Relaxed structures: amorphous SiO2/HfO2 with an oxide layer of 75% Yb and 25% P

Each slab has the added oxide between SiO2 below and HfO2 above. Learned potentials melted, quenched and relaxed it. DFT then relaxed only its middle, for up to 12 steps.

A slab (Hf24O110P2Si24Yb6), relaxed in r2SCAN:
166
Lattice="10.5 0 0 0 10.5 0 0 0 30" pbc="T T F"
O 3.967 4.629 5.421
O 3.258 1.998 5.656
O 1.226 3.705 5.712
O 4.621 7.228 5.754
Si 2.859 3.557 6.016
O 6.643 5.344 6.084
Si 5.016 5.669 6.168
O 6.356 9.007 6.418
O 9.648 1.973 6.484
O 9.304 4.615 6.464
O 8.404 7.239 6.522
O 3.869 9.921 6.473
O 8.76 9.915 6.645
Si 10.417 3.417 6.694
Si 4.815 8.59 6.688
Si 8.084 5.656 6.849
Si 3.644 0.997 6.903
Si 7.81 8.662 7.05
Si 8.967 0.831 7.433
O 5.014 1.647 7.491
O 2.965 3.715 7.627
O 4.716 5.544 7.746
O 2.458 1.23 8.045
O 7.546 1.38 7.991
O 0.539 3.223 8.213
O 4.599 8.04 8.217
O 2.336 6.853 8.401
O 8.011 5.58 8.477
Si 6.07 1.26 8.638
Si 2.073 2.758 8.579
Si 3.93 6.607 8.643
O 9.85 0.458 8.727
O 7.625 8.585 8.683
O 5.637 10.237 9.007
O 10.43 6.488 9.201
O 0.984 8.976 9.293
Si 8.848 6.533 9.516
Si 1.283 7.411 9.492
Si 6.67 9.357 9.887
Si 0.084 10.147 9.921
O 5.882 2.186 9.982
O 2.431 3.083 10.076
O 4.137 6.029 10.105
O 7.706 10.461 10.457
O 0.876 0.766 10.75
O 8.403 7.083 10.922
O 1.85 7.012 10.951
O 9.839 9.18 10.984
O 5.984 8.481 11.053
Si 3.19 6.195 11.401
Si 5.712 2.351 11.62
Si 2.682 3.183 11.66
Si 7.94 0.384 12.039
O 4.092 2.426 11.992
O 2.806 4.768 12.036
Si 9.072 8.259 12.08
O 9.28 1.312 12.213
O 6.402 3.711 12.174
O 6.537 1.132 12.346
Si 0.449 1.234 12.271
O 1.352 2.628 12.421
O 4.15 7.034 12.367
Si 5.025 8.495 12.45
O 3.964 9.663 12.354
O 8.067 9.397 12.735
O 9.862 7.438 13.126
O 0.931 0.252 13.395
Si 6.372 4.065 13.802
O 5.591 8.187 13.948
Yb 2.68 9.87 14.029
O 5.112 5.063 14.064
O 2.306 7.816 14.187
O 7.77 4.72 14.27
Hf 3.964 6.669 14.576
O 5.956 2.806 14.68
O 4.364 0.485 14.915
Yb 0.363 7.228 15.02
O 2.779 5.234 15.294
Yb 4.126 3.396 15.444
O 10.06 5.15 15.42
Si 8.441 5.255 15.662
O 9.696 1.196 15.982
O 8.005 6.755 15.983
O 10.457 9.239 15.966
O 4.55 7.168 16.327
Yb 6.521 8.219 16.251
P 4.1 0.32 16.412
O 2.654 10.205 16.383
Yb 10.26 3.191 16.524
O 8.06 9.787 16.489
P 9.484 10.295 16.582
O 1.513 7.279 16.746
O 8.275 4.142 16.912
O 4.2 1.736 16.996
O 5.083 9.839 17.12
O 4.456 4.401 17.173
O 1.578 3.911 17.266
Hf 2.657 5.752 17.297
Yb 1.432 9.082 17.919
O 10.039 10.368 18.059
O 6.374 7.719 18.528
O 6.456 2.187 18.654
O 9.958 2.792 18.709
O 3.118 7.415 18.678
Hf 4.657 3.249 18.792
O 0.915 5.853 18.806
Hf 7.904 3.63 18.944
O 3.085 9.992 18.875
O 2.812 2.3 19.008
Hf 4.65 8.732 19.003
O 3.236 4.764 19.348
Hf 1.356 3.736 19.357
O 6.151 4.668 19.456
O 8.542 5.386 19.606
Hf 9.916 1.003 20.131
Hf 6.742 6.534 20.128
O 8.219 0.025 20.206
O 1.021 10.385 20.175
Hf 2.802 0.837 20.321
O 5.074 10.189 20.307
Hf 6.544 1.021 20.36
Hf 2.695 6.388 20.384
Hf 10.149 6.364 20.367
O 4.76 2.346 20.738
O 8.178 2.567 20.697
O 4.748 7.381 20.672
O 1.175 7.695 20.749
O 1.125 2.302 20.807
O 8.349 7.54 20.789
O 1.119 5 20.99
O 2.981 1.211 22.4
O 6.478 1.213 22.398
O 9.976 1.211 22.395
O 2.981 6.461 22.398
O 6.474 6.462 22.4
O 9.979 6.46 22.396
O 2.982 3.738 22.591
O 6.475 3.739 22.593
O 9.98 3.736 22.591
O 2.981 8.988 22.592
O 6.477 8.989 22.59
O 9.979 8.988 22.591
Hf 1.231 2.622 22.879
Hf 4.728 2.621 22.883
Hf 8.228 2.622 22.88
Hf 1.229 7.873 22.877
Hf 4.729 7.871 22.881
Hf 8.228 7.873 22.88
Hf 2.981 5.208 23.982
Hf 6.478 5.207 23.984
Hf 9.98 5.208 23.979
Hf 2.981 10.457 23.983
Hf 6.479 10.458 23.982
Hf 9.98 10.46 23.98
O 1.226 6.502 24.349
O 8.231 6.499 24.35
O 1.225 1.253 24.352
O 4.733 1.252 24.358
O 8.231 1.252 24.355
O 1.232 4.06 24.406
O 4.727 4.057 24.413
O 8.228 4.058 24.406
O 4.729 6.501 24.356
O 1.232 9.312 24.404
O 4.73 9.309 24.409
O 8.228 9.31 24.406

A slab (Hf24O110P2Si24Yb6), relaxed in r2SCAN:
166
Lattice="10.5 0 0 0 10.5 0 0 0 30" pbc="T T F"
O 2.502 4.258 5.396
O 5.231 5.897 5.618
O 10.445 3.09 5.814
Si 3.899 4.96 6.045
O 7.493 2.953 6.239
O 7.966 6.501 6.274
Si 1.437 3.488 6.409
O 4.702 3.563 6.373
Si 9.06 3.06 6.754
Si 6.396 6.218 6.762
O 0.376 6.528 6.787
O 3.147 6.063 7.018
O 2.119 2.193 7.073
Si 6.14 3.351 7.122
Si 9.309 6.097 7.157
O 9.16 4.525 7.399
O 5.918 7.503 7.617
O 6.425 4.864 7.699
Si 1.668 5.991 7.708
O 9.197 1.808 7.788
O 1.319 4.409 7.769
O 5.834 2.175 8.192
O 3.481 0.656 8.438
O 5.696 10.062 8.356
Si 2.323 1.757 8.625
O 9.209 6.753 8.606
Si 6.169 8.598 8.777
Si 5.029 0.92 8.856
O 7.749 8.847 8.968
O 0.892 1.212 9.147
O 1.892 6.64 9.188
Si 9.854 1.72 9.27
O 2.913 2.78 9.719
Si 8.759 7.826 9.713
O 9.92 3.214 9.916
O 5.434 8.18 10.148
O 9.044 0.693 10.21
O 4.95 1.312 10.493
O 9.878 8.75 10.477
Si 2.258 5.98 10.645
O 3.831 5.629 10.828
O 7.869 6.95 10.774
O 1.558 4.534 10.938
Si 3.677 2.253 11.018
Si 0.017 4.123 11.113
O 9.858 5.596 11.164
Si 9.739 10.186 11.292
Si 5.575 7.794 11.711
O 0.541 0.529 11.775
O 4.471 3.461 11.79
O 1.855 7.07 11.818
Si 8.569 6.099 12.008
O 5.84 6.214 12.046
O 2.939 1.357 12.145
Si 4.615 5.107 12.268
O 7.703 2.273 12.423
O 4.152 8.155 12.428
O 10.205 3.342 12.506
O 6.636 8.765 12.456
O 8.928 9.885 12.657
O 8.094 4.769 12.788
Yb 5.791 2.116 12.926
Si 1.568 0.85 12.998
Si 2.985 7.185 12.986
O 8.791 7.249 13.102
Si 8.695 3.283 13.168
O 3.48 5.676 13.321
Si 8.04 8.683 13.316
O 5.56 4.357 13.633
O 1.653 9.867 13.666
O 1.412 1.869 14.216
O 2.637 7.738 14.479
O 8.852 2.806 14.702
O 0.17 5.342 14.834
O 5.666 1.79 14.861
O 7.77 8.808 14.874
Si 1.525 8.902 14.937
P 5.847 4.88 15.104
O 0.179 7.929 15.051
O 5.713 6.418 15.222
Yb 0.378 3.249 15.466
O 7.209 4.397 15.531
P 0.06 6.523 15.784
O 4.846 4.265 16.072
Hf 7.183 2.23 16.222
O 2.195 3.765 16.314
O 2.06 9.436 16.348
Yb 3.844 2.336 16.36
Hf 7.189 7.652 16.392
O 9.187 6.536 16.471
Yb 3.688 7.684 16.517
O 8.413 0.858 16.695
O 1.198 6.447 16.821
O 5.501 8.74 16.757
O 5.644 1.503 17.293
O 0.087 3.86 17.886
O 6.952 6.223 17.93
O 3.358 0.868 17.962
O 0.272 1.039 18.033
O 3.677 6.132 17.95
O 7.843 8.587 17.956
O 7.238 3.309 18.069
Hf 2.014 4.775 18.126
O 0.091 8.951 18.23
O 3.655 3.487 18.258
Yb 8.721 4.893 18.32
O 3.475 8.798 18.326
Hf 8.969 10.349 18.347
Hf 5.184 10.247 18.373
Yb 5.393 4.813 18.456
Hf 1.747 10.17 18.482
O 7.044 0.22 18.907
O 1.704 6.411 19.516
Hf 0.091 2.423 19.625
O 8.967 6.483 19.646
Hf 7.166 7.592 19.675
O 8.961 1.248 19.847
Hf 6.991 2.05 19.783
Hf 3.491 2.192 19.788
Hf 3.625 7.396 19.763
Hf 0.09 7.67 19.78
O 5.365 6.392 19.939
O 1.789 1.112 19.994
O 5.091 1.051 19.991
O 1.816 3.716 20.015
O 5.418 8.876 20.008
O 8.937 3.732 20.138
O 5.438 3.551 20.192
O 1.815 8.938 20.201
O 8.855 8.952 20.231
O 0.109 2.52 21.81
O 3.606 2.52 21.81
O 7.108 2.522 21.809
O 0.11 7.77 21.812
O 3.607 7.77 21.813
O 7.111 7.771 21.812
O 0.114 5.047 22.007
O 3.613 5.046 22.006
O 7.114 5.049 22.004
O 0.113 10.296 22.006
O 3.612 10.296 22.006
O 7.113 10.297 22.003
Hf 1.863 3.932 22.296
Hf 5.363 3.933 22.294
Hf 8.863 3.934 22.294
Hf 1.862 9.182 22.298
Hf 5.362 9.184 22.295
Hf 8.862 9.183 22.296
Hf 0.113 1.269 23.394
Hf 3.613 1.269 23.395
Hf 7.114 1.269 23.393
Hf 0.115 6.518 23.396
Hf 3.615 6.517 23.396
Hf 7.114 6.518 23.396
O 1.863 0.12 23.82
O 5.364 0.121 23.819
O 8.863 0.121 23.82
O 1.859 2.562 23.769
O 5.36 2.563 23.765
O 8.86 2.563 23.765
O 1.865 5.37 23.821
O 5.365 5.371 23.82
O 8.864 5.372 23.82
O 1.86 7.811 23.771
O 5.36 7.812 23.768
O 8.863 7.813 23.77

A slab (Hf24O110P2Si24Yb6), relaxed in r2SCAN:
166
Lattice="10.5 0 0 0 10.5 0 0 0 29" pbc="T T F"
O 4.016 4.548 5.114
O 1.372 5.433 5.233
O 9.2 5.596 5.185
O 5.059 8.904 5.194
O 6.581 5.103 5.319
O 3.246 7.139 5.293
O 7.426 7.683 5.359
O 7.062 10.428 5.431
O 5.934 2.507 5.477
O 8.515 2.015 5.58
O 2.529 9.743 5.572
Si 2.9 5.617 5.701
O 0.161 3.307 5.753
Si 5.436 4.038 5.785
Si 7.759 6.128 5.768
O 0.315 0.647 5.883
Si 0.003 4.905 5.907
Si 3.629 8.592 5.865
Si 6.535 8.962 5.86
Si 7.073 1.446 6.011
Si 9.963 1.967 6.283
Si 1.467 10.311 6.656
O 2.956 5.472 7.326
O 5.168 4.098 7.4
O 7.894 6.068 7.379
O 0.84 8.974 7.375
O 10.377 5.223 7.505
O 3.792 8.636 7.501
O 6.391 8.9 7.499
O 7.075 1.338 7.629
O 2.117 0.875 7.73
O 9.82 1.981 7.903
O 5.305 6.587 7.86
O 9 9.89 7.946
Si 4.356 5.309 8.124
O 4.625 1.343 8.209
Si 5.158 8.145 8.242
Si 8.726 0.887 8.434
Si 9.157 5.873 8.358
Si 10.183 8.867 8.546
O 9.638 7.371 8.773
Si 3.141 1.276 8.892
Si 6.013 1.654 8.988
O 2.827 2.785 9.361
O 8.687 4.866 9.525
O 6.653 3.028 9.585
O 3.983 5.129 9.704
O 6.129 0.388 9.867
O 5.261 8.186 9.858
O 8.541 1.052 9.953
O 0.083 9.484 9.964
O 3.074 0.191 10.082
Si 2.971 3.982 10.446
Si 7.643 4.052 10.503
O 1.568 4.475 10.954
O 6.73 5.049 11.309
O 8.69 3.084 11.43
Yb 5.236 6.528 11.358
Yb 6.213 9.793 11.539
Si 8.666 1.413 11.555
Si 0.023 9.676 11.617
O 3.959 3.513 11.67
Si 2.86 10.46 11.691
O 10.123 0.769 11.86
O 1.597 9.51 12.023
O 2.468 1.44 12.238
O 7.466 0.782 12.349
O 9.485 8.709 12.324
O 4.228 9.856 12.329
Yb 0.161 4.088 12.498
O 9.494 5.659 12.645
O 6.432 7.942 12.584
Si 3.348 2.628 12.897
O 3.925 6.866 12.853
Yb 8.465 7.186 13.396
O 4.508 1.903 13.737
O 2.341 3.546 13.781
O 10.172 2.651 14.015
Yb 4.633 8.318 13.975
O 0.565 0.437 14.932
O 6.205 6.658 14.953
Si 4.426 1.004 15.11
O 3.402 10.204 15.052
P 10.402 1.787 15.221
O 5.918 0.467 15.396
O 9.158 6.769 15.421
O 4.271 4.975 15.537
Hf 2.436 4.045 15.739
O 1.073 5.413 15.703
O 9.069 1.569 15.945
P 5.089 6.205 15.893
O 4.135 7.442 16.019
O 0.882 8.015 16.049
O 3.823 2.123 16.159
O 0.948 2.524 16.177
Si 0.078 6.6 16.245
Hf 1.669 9.745 16.223
O 8.177 9.274 16.455
Hf 7.518 0.518 16.666
Yb 7.798 7.294 17.162
O 5.691 6.129 17.309
O 2.979 9.297 17.722
O 0.711 0.152 17.758
O 6.049 3.624 17.84
O 2.678 3.821 17.778
O 10.005 6.339 17.758
O 5.673 0.82 18.123
Hf 4.533 2.442 18.072
O 9.793 3.395 18.101
O 6.132 8.527 18.081
O 2.52 6.611 18.349
Hf 4.216 7.704 18.26
Hf 0.982 2.451 18.4
O 8.106 0.554 18.607
O 2.9 1.504 18.892
O 7.8 6.085 18.948
Hf 6.245 4.894 19.342
Hf 9.467 4.881 19.283
Hf 6.379 9.935 19.411
Hf 2.4 10.202 19.446
Hf 2.872 5.082 19.457
Hf 9.776 10.248 19.477
O 4.638 6.227 19.643
O 1.018 4.059 19.838
O 0.558 1.223 19.927
O 4.409 3.641 19.858
O 0.837 8.987 19.924
O 4.319 9.151 19.872
O 7.889 3.796 19.984
O 8.093 9 19.971
O 2.668 4.948 21.543
O 6.17 4.949 21.543
O 9.668 4.948 21.542
O 2.667 10.2 21.555
O 6.17 10.199 21.553
O 9.666 10.2 21.558
O 2.668 2.419 21.742
O 6.166 2.421 21.743
O 9.667 2.421 21.744
O 2.668 7.674 21.747
O 6.167 7.673 21.746
O 9.668 7.673 21.748
Hf 0.918 3.534 22.024
Hf 4.417 3.533 22.026
Hf 7.916 3.535 22.025
Hf 0.918 8.788 22.04
Hf 4.418 8.786 22.037
Hf 7.918 8.787 22.038
Hf 6.167 0.949 23.136
Hf 2.667 0.951 23.137
Hf 9.666 0.952 23.138
Hf 2.667 6.196 23.129
Hf 6.167 6.196 23.129
Hf 9.667 6.195 23.129
O 0.917 4.9 23.499
O 4.419 4.9 23.5
O 7.92 4.901 23.499
O 0.918 10.154 23.514
O 4.422 10.152 23.511
O 7.915 10.154 23.514
O 0.918 2.096 23.554
O 4.416 2.094 23.557
O 7.915 2.096 23.555
O 0.918 7.34 23.558
O 4.416 7.34 23.559
O 7.915 7.341 23.558

A slab (Hf24O110P2Si24Yb6), relaxed in r2SCAN:
166
Lattice="10.5 0 0 0 10.5 0 0 0 30" pbc="T T F"
O 6.726 3.791 5.421
O 4.233 2.712 5.491
O 1.91 1.123 5.881
O 9.252 4.657 5.917
Si 5.255 3.833 6.106
O 4.84 5.424 6.085
O 0.233 6.815 6.234
O 0.331 9.541 6.256
Si 3.357 1.663 6.407
Si 7.985 3.82 6.449
O 4.16 0.255 6.635
O 8.543 8.26 6.71
O 8.288 2.269 6.768
Si 10.364 5.351 6.873
Si 10.164 8.204 6.869
Si 1.011 0.326 6.982
O 1.026 4.237 7.016
O 6.202 9.382 7.109
O 4.175 7.852 7.241
Si 4.406 6.244 7.451
Si 4.647 9.438 7.488
O 10.489 1.35 7.687
O 2.946 2.609 7.688
O 5.408 3.419 7.703
O 7.623 4.59 7.839
O 3.037 5.492 7.841
Si 7.622 9.087 7.763
Si 8.918 1.454 8.006
Si 2.288 4.052 8.017
O 8.337 10.475 8.1
O 1.908 10.267 8.206
O 9.9 5.67 8.405
O 10.433 8.205 8.483
Si 6.268 4.406 8.692
O 5.475 5.844 8.659
O 4.267 9.809 9.029
O 7.386 8.302 9.148
O 8.599 2.178 9.403
Si 10.288 6.881 9.411
O 1.645 3.916 9.556
Si 2.721 10.004 9.568
O 1.246 6.544 9.982
O 6.832 3.902 10.177
O 2.515 8.681 10.411
O 2.15 0.669 10.536
Si 8.243 3.126 10.609
O 9.228 7.236 10.57
Si 8.098 8.416 10.628
O 9.616 3.98 10.803
O 8.646 9.956 10.812
Si 0.748 3.913 10.921
Si 2.143 7.31 11.124
O 3.378 6.473 11.699
O 8.082 2.035 11.831
O 1.34 2.694 11.826
Si 1.438 1.082 11.932
Si 8.758 0.52 12.043
O 1.051 5.068 12.03
O 7.241 8.161 11.962
O 10.391 0.618 12.257
O 1.054 7.637 12.316
O 2.562 0.612 13.01
Yb 3.087 4.956 13.102
Si 0.517 6.293 13.069
O 7.723 10.462 13.217
Si 6.988 8.912 13.402
O 9.582 6.157 13.662
O 5.437 8.928 13.7
O 4.318 3.405 13.903
O 1.563 5.936 14.293
P 3.036 0.615 14.521
O 4.523 0.873 14.665
Yb 6.475 1.904 14.664
O 7.759 8.279 14.672
O 8.556 2.805 14.833
O 4.263 5.72 14.815
Yb 4.208 7.863 15.038
O 2.703 9.691 15.025
O 2.161 1.694 15.138
Si 4.458 4.167 15.348
Yb 10.205 5.795 15.706
O 5.989 3.769 15.802
O 7.81 6.016 16.005
Si 7.386 7.617 16.122
P 8.845 2.107 16.181
O 7.627 1.151 16.28
O 10.231 1.55 16.382
O 3.431 3.784 16.547
O 5.785 7.727 16.456
O 0.179 7.558 16.691
O 0.537 4.185 16.824
O 3.299 7.85 16.939
Hf 1.753 2.551 16.972
Yb 1.671 9.162 17.017
O 8.604 3.223 17.328
O 8.167 8.315 17.33
Hf 7.066 4.623 17.364
O 2.54 0.611 17.564
O 8.485 5.715 18.446
O 5.761 5.811 18.442
Hf 4.58 7.724 18.453
Hf 9.636 7.682 18.502
O 6.049 3.166 18.553
O 0.282 9.324 18.677
O 5.526 9.594 18.658
O 0.718 2.589 18.76
O 3.408 2.522 18.921
Hf 9.934 4.184 18.882
O 0.407 5.986 18.88
Hf 3.986 0.465 19.045
O 3.035 9.066 19.207
Hf 4.355 4.321 19.263
O 3.378 6.227 19.26
O 7.899 0.735 19.927
O 8.223 8.039 20.033
O 8.312 3.852 20.103
Hf 6.875 9.578 20.231
Hf 6.96 2.428 20.263
Yb 7.125 6.118 20.289
Hf 1.354 9.664 20.339
Hf 1.818 2.444 20.407
Hf 1.702 5.934 20.374
O 2.797 0.665 20.586
O 2.869 4.225 20.64
O 5.617 7.751 20.598
O 5.459 0.825 20.689
O 0.361 0.834 20.846
O 0.393 4.262 20.75
O 5.613 4.285 20.802
O 0.691 7.746 20.801
O 1.528 2.531 22.418
O 6.778 2.533 22.417
O 1.526 6.021 22.419
O 6.777 6.023 22.419
O 1.524 9.522 22.415
O 6.774 9.527 22.413
O 4.251 2.523 22.617
O 9.499 2.525 22.611
O 4.248 6.021 22.618
O 9.498 6.024 22.615
O 4.246 9.519 22.611
O 9.497 9.525 22.605
Hf 0.112 0.775 22.897
Hf 5.36 0.771 22.899
Hf 0.115 4.274 22.901
Hf 5.365 4.273 22.905
Hf 0.111 7.774 22.898
Hf 5.36 7.771 22.901
Hf 2.776 2.521 24.005
Hf 8.026 2.523 24.001
Hf 2.775 6.019 24.006
Hf 8.026 6.024 24.004
Hf 2.773 9.517 24.002
Hf 8.025 9.523 23.997
O 1.478 0.775 24.371
O 3.918 0.766 24.424
O 6.729 0.777 24.37
O 9.171 0.771 24.422
O 1.481 4.274 24.379
O 3.924 4.269 24.431
O 6.732 4.277 24.38
O 9.174 4.272 24.425
O 1.478 7.771 24.374
O 3.919 7.771 24.429
O 6.73 7.778 24.372
O 9.171 7.777 24.423

A slab (Hf24O110P2Si24Yb6), relaxed in r2SCAN:
166
Lattice="10.5 0 0 0 10.5 0 0 0 30" pbc="T T F"
O 2.177 1.953 5.304
O 4.917 3.121 5.566
O 10.025 1.533 5.722
O 7.594 2.522 5.818
O 1.139 9.95 5.824
O 7.888 10.375 5.951
Si 1.027 1.058 6.082
Si 3.613 2.255 6.077
O 4.228 0.771 6.251
O 7.317 7.693 6.348
Si 8.544 1.323 6.367
Si 6.32 3.353 6.403
O 6.665 4.953 6.41
O 0.892 7.412 6.563
O 9.104 5.886 6.684
O 3.289 8.769 6.702
O 0.946 4.78 6.905
Si 1.653 8.799 6.871
Si 7.544 6.204 6.991
Si 7.343 9.203 6.951
Si 0.102 6.146 7.212
Si 4.272 9.977 7.221
O 5.803 9.532 7.343
O 3.107 3.1 7.377
O 1.308 1.248 7.688
O 6.145 2.661 7.881
Si 2.081 4.221 7.912
O 8.712 1.345 8.011
O 8.376 9.32 8.231
O 3.034 5.487 8.268
O 1.35 9.315 8.413
O 3.615 0.023 8.605
O 7.179 6.339 8.569
Si 2.012 0.276 8.799
O 10.498 6.438 8.792
Si 8.544 0.18 9.135
O 5.261 4.542 9.176
O 4.807 7.098 9.249
O 1.405 3.677 9.28
Si 5.833 3.07 9.42
Si 4.116 5.634 9.408
O 6.984 0.481 9.573
Si 6.329 7.024 9.848
O 4.704 2.171 10.169
O 2.229 0.859 10.318
O 7.205 3.224 10.293
Si 10.026 6.339 10.308
O 6.709 8.534 10.382
O 9.478 10.362 10.444
O 8.653 5.488 10.454
Si 6.287 10.082 10.718
O 9.842 3.18 10.848
Si 0.832 3.905 10.766
O 3.598 5.349 10.908
O 9.83 7.803 10.873
Si 3.774 1.087 10.969
Si 8.412 3.987 11.034
O 4.687 10.19 10.994
O 0.634 5.486 11.104
O 6.117 6.18 11.267
Si 9.742 9.2 11.619
O 1.738 3.344 11.933
O 6.973 0.305 12.003
Si 4.624 5.891 12.074
O 0.634 9.44 12.425
O 3.575 1.479 12.52
O 8.234 4.071 12.639
O 3.963 7.252 12.571
O 8.575 9.055 12.754
O 5.016 4.78 13.179
Si 7.599 10.226 13.374
Hf 2.315 2.605 13.594
O 0.92 1.175 13.679
Yb 4.535 8.712 13.819
Si 1.128 10.062 13.838
Yb 9.44 2.636 13.951
Yb 6.91 5.176 13.993
O 8.551 0.685 14.245
O 6.254 9.958 14.237
O 6.095 7.197 14.309
O 2.682 9.799 14.306
O 0.784 3.545 14.614
O 7.803 3.526 15.057
O 0.373 9.519 15.178
O 3.188 2.595 15.546
O 7.706 6.052 16.048
O 9.694 1.99 16.082
O 5.687 2.296 16.131
Hf 6.543 7.645 16.135
O 4.656 8.929 16.073
O 2.303 7.582 16.23
O 7.863 9.114 16.156
Yb 6.108 0.075 16.37
O 4.246 5.864 16.425
Hf 9.535 10.442 16.401
Hf 2.583 9.609 16.497
P 4.238 2.333 16.63
Yb 0.839 3.228 16.686
O 1.819 5.149 16.698
P 2.79 6.277 16.848
Hf 7.911 2.928 16.874
O 1.192 0.619 17.105
O 4.026 0.833 17.072
O 7.818 0.961 17.307
O 9.437 4.114 17.531
O 4.054 3.335 17.755
O 6.755 4.216 17.989
Hf 8.355 5.733 17.982
O 6.294 6.833 18.08
O 9.699 7.098 18.1
Hf 5.014 5.138 18.277
O 9.667 9.842 18.308
O 3.089 6.499 18.372
O 2.681 9.343 18.447
O 6.234 9.611 18.483
Hf 0.918 0.362 19.232
Yb 4.438 0.18 19.335
Hf 7.922 0.239 19.313
O 2.61 1.482 19.492
O 6.298 1.527 19.508
O 9.764 1.594 19.451
Hf 2.533 7.746 19.945
Hf 9.783 7.734 19.941
Hf 6.228 7.794 19.93
O 8.08 6.146 20.01
O 4.902 5.921 20.062
O 1.005 6.362 20.162
O 4.437 8.615 20.235
O 8.007 8.824 20.185
O 0.907 8.969 20.156
O 4.511 3.459 20.92
O 1.025 3.481 20.965
O 8.027 3.454 20.995
O 8.054 0.906 21.247
O 0.953 0.942 21.267
O 4.488 0.965 21.285
Hf 2.76 2.436 21.389
Hf 6.264 2.449 21.387
Hf 9.785 2.466 21.42
O 2.766 6.893 21.823
O 6.268 6.892 21.818
O 9.78 6.889 21.822
Hf 1.038 5.356 22.022
Hf 4.538 5.359 22.02
Hf 8.043 5.357 22.02
O 2.787 4.37 22.519
O 6.288 4.373 22.517
O 9.787 4.366 22.527
O 2.771 9.464 22.5
O 6.277 9.465 22.488
O 9.771 9.46 22.503
Hf 1.017 0.062 23.047
Hf 4.518 0.065 23.037
Hf 8.019 0.064 23.049
O 2.777 1.4 23.202
O 6.275 1.4 23.204
O 9.778 1.396 23.22
Hf 2.774 7.796 23.629
Hf 6.275 7.801 23.623
Hf 9.777 7.792 23.63
O 1.028 6.541 23.767
O 4.527 6.545 23.761
O 8.028 6.547 23.758
O 1.023 8.982 24.349
O 4.53 8.987 24.34
O 8.017 8.985 24.349
